Relaxed structures: Fm-3m Al(111) on Fm-3m CaO(100)

5 cells of Al(111) on 3 of CaO(100), with [1-21] along [001]; the film is strained by +2.2% and −1.6% in the plane and +0.0% along its normal. The learned potential PET-MAD placed the film on the substrate, for up to three pairs of terminations. DFT then relaxed up to 6 Å on each side of the interface, with the rest of the substrate held and the rest of the film rigid, and the same atoms of each slab alone.

The interface (Al30Ca24O24), relaxed in r2SCAN+rVV10:
78
Lattice="3.3892 3.3892 0 -6.7783 3.3892 0 0 0 44.8" pbc="T T F"
Ca -1.694 1.692 6.811
O -3.39 3.386 6.842
O -0.001 3.386 6.842
Ca -5.083 5.081 6.811
Ca -1.694 5.081 6.811
O -3.39 6.775 6.842
O -1.695 1.694 9.187
O 1.694 1.694 9.187
Ca -3.389 3.388 9.176
Ca 0.001 3.388 9.176
O -1.695 5.084 9.187
Ca -3.389 6.777 9.176
O 0 0 11.568
Ca -1.695 1.695 11.568
Ca 1.695 1.695 11.568
O -3.389 3.389 11.568
O 0 3.389 11.568
Ca -1.695 5.084 11.568
Ca 0 0 13.965
O -1.695 1.695 13.965
O 1.695 1.695 13.965
Ca -3.389 3.389 13.965
Ca 0 3.389 13.965
O -1.695 5.084 13.965
O 0 0 16.361
Ca -1.695 1.695 16.361
Ca 1.695 1.695 16.361
O -3.389 3.389 16.361
O 0 3.389 16.361
Ca -1.695 5.084 16.361
Ca 0 0 18.758
O -1.695 1.695 18.758
O 1.695 1.695 18.758
Ca -3.389 3.389 18.758
Ca 0 3.389 18.758
O -1.695 5.084 18.758
O 0.003 0.003 21.149
Ca 1.697 1.697 21.103
Ca -1.69 1.695 21.161
O -3.364 3.37 21.162
O -0.019 3.414 21.161
Ca -1.694 5.088 21.161
O 1.699 1.7 23.307
Ca 0.083 3.314 23.54
Ca -3.463 3.472 23.54
Ca 0.007 0.008 23.605
O -1.715 1.724 23.669
O -1.662 5.063 23.665
Al -1.862 1.866 25.639
Al -1.523 4.915 25.63
Al 0.625 2.735 26.565
Al -4.027 4.004 26.566
Al -3.404 6.745 26.675
Al -3.651 2.416 28.694
Al -0.989 3.15 28.684
Al 1.116 1.14 28.81
Al 1.733 3.885 28.784
Al -2.921 5.14 28.799
Al -0.466 1.594 31.11
Al 2.246 2.272 31.11
Al -5.211 2.95 31.11
Al -2.499 3.628 31.11
Al 0.212 4.306 31.11
Al -0.014 0.013 33.407
Al -2.047 2.046 33.407
Al 0.664 2.724 33.407
Al -4.081 4.08 33.407
Al -1.369 4.758 33.407
Al 1.134 1.157 35.699
Al -3.611 2.513 35.699
Al -0.899 3.191 35.699
Al 1.812 3.868 35.699
Al -2.933 5.224 35.699
Al -0.442 1.624 38.015
Al 2.27 2.302 38.015
Al -5.186 2.979 38.015
Al -2.475 3.657 38.015
Al 0.236 4.335 38.015

The strained slab of Fm-3m Al(111) alone (Al30), relaxed in r2SCAN+rVV10:
30
Lattice="3.3892 3.3892 0 -6.7783 3.3892 0 0 0 25.6" pbc="T T F"
Al -2.049 2.022 6.977
Al 0.662 2.7 6.977
Al 3.374 3.378 6.977
Al -4.082 4.056 6.977
Al -1.371 4.734 6.977
Al 1.119 1.145 9.285
Al -3.626 2.5 9.285
Al -0.914 3.178 9.285
Al 1.797 3.856 9.285
Al -2.948 5.212 9.285
Al -0.442 1.608 11.65
Al 2.269 2.285 11.65
Al -5.187 2.963 11.65
Al -2.476 3.641 11.65
Al 0.235 4.319 11.65
Al 0.01 0.026 13.948
Al -2.024 2.06 13.948
Al 0.687 2.737 13.948
Al -4.058 4.093 13.948
Al -1.346 4.771 13.948
Al 1.158 1.17 16.239
Al -3.587 2.526 16.239
Al -0.876 3.204 16.239
Al 1.835 3.882 16.239
Al -2.909 5.237 16.239
Al -0.418 1.637 18.555
Al 2.293 2.315 18.555
Al -5.163 2.993 18.555
Al -2.452 3.671 18.555
Al 0.26 4.348 18.555
